Relaxed surfaces of KRbBi2O6 (P4/mmm)

Miller indices refer to the conventional cell with roughly a = 4.2 Å, c = 8.4 Å. A slab's termination, or an adsorbate's site, needn't be the most stable one. Unless it was free, the lattice is the bulk crystal's, which may come from another functional.

A (001) slab (4 Bi, 2 K, 12 O and 2 Rb atoms), relaxed in r2SCAN with the first 10 atoms held:
20
Lattice="4.2205 0 0 0 4.2205 0 0 0 30.6584" pbc="T T F"
Bi 0 0 12.146
O 2.11 0 12.103
O 0 2.11 12.103
O 0 0 14.268
Rb 2.11 2.11 14.268
Bi 0 0 16.39
O 2.11 0 16.433
O 0 2.11 16.433
O 0 0 18.488
K 2.11 2.11 18.488
O 2.11 0 7.848
O 0 2.11 7.848
Bi 0 0 7.993
O 0 0 10.045
K 2.11 2.11 10.043
O 2.11 0 20.515
O 0 2.11 20.515
Bi 0 0 20.585
O 0 0 22.607
Rb 2.11 2.11 22.766

A (001) slab (4 Bi, 2 K, 12 O and 2 Rb atoms), relaxed in r2SCAN with the first 10 atoms held:
20
Lattice="4.2205 0 0 0 4.2205 0 0 0 30.7257" pbc="T T F"
O 0 0 12.17
Rb 2.11 2.11 12.17
Bi 0 0 14.292
O 2.11 0 14.335
O 0 2.11 14.335
O 0 0 16.39
K 2.11 2.11 16.39
O 2.11 0 18.445
O 0 2.11 18.445
Bi 0 0 18.488
O 0 0 8.028
K 2.11 2.11 8.032
Bi 0 0 10.049
O 2.11 0 10.043
O 0 2.11 10.043
O 0 0 20.613
Rb 2.11 2.11 20.621
Bi 0 0 22.687
O 2.11 0 22.866
O 0 2.11 22.866

A (100) slab (6 Bi, 3 K, 18 O and 3 Rb atoms), relaxed in r2SCAN with the first 10 atoms held:
30
Lattice="4.2205 0 0 0 8.4402 0 0 0 26.4514" pbc="T T F"
O 0 0 12.171
Bi 0 2.098 12.171
O 2.11 2.055 12.171
O 0 4.22 12.171
Bi 0 6.342 12.171
O 2.11 6.385 12.171
K 2.11 0 14.281
O 0 2.055 14.281
Rb 2.11 4.22 14.281
O 0 6.385 14.281
O 0 0 7.809
O 2.11 2.075 7.842
O 0 4.22 7.833
O 2.11 6.365 7.842
Bi 0 2.101 7.992
Bi 0 6.339 7.992
Rb 2.11 4.22 10.04
K 2.11 0 10.063
O 0 2.049 10.055
O 0 6.392 10.055
O 0 0 16.354
Bi 0 2.108 16.391
O 2.11 2.068 16.366
O 0 4.22 16.387
Bi 0 6.332 16.391
O 2.11 6.372 16.366
K 2.11 0 18.384
O 0 2.059 18.414
O 0 6.382 18.414
Rb 2.11 4.22 18.602
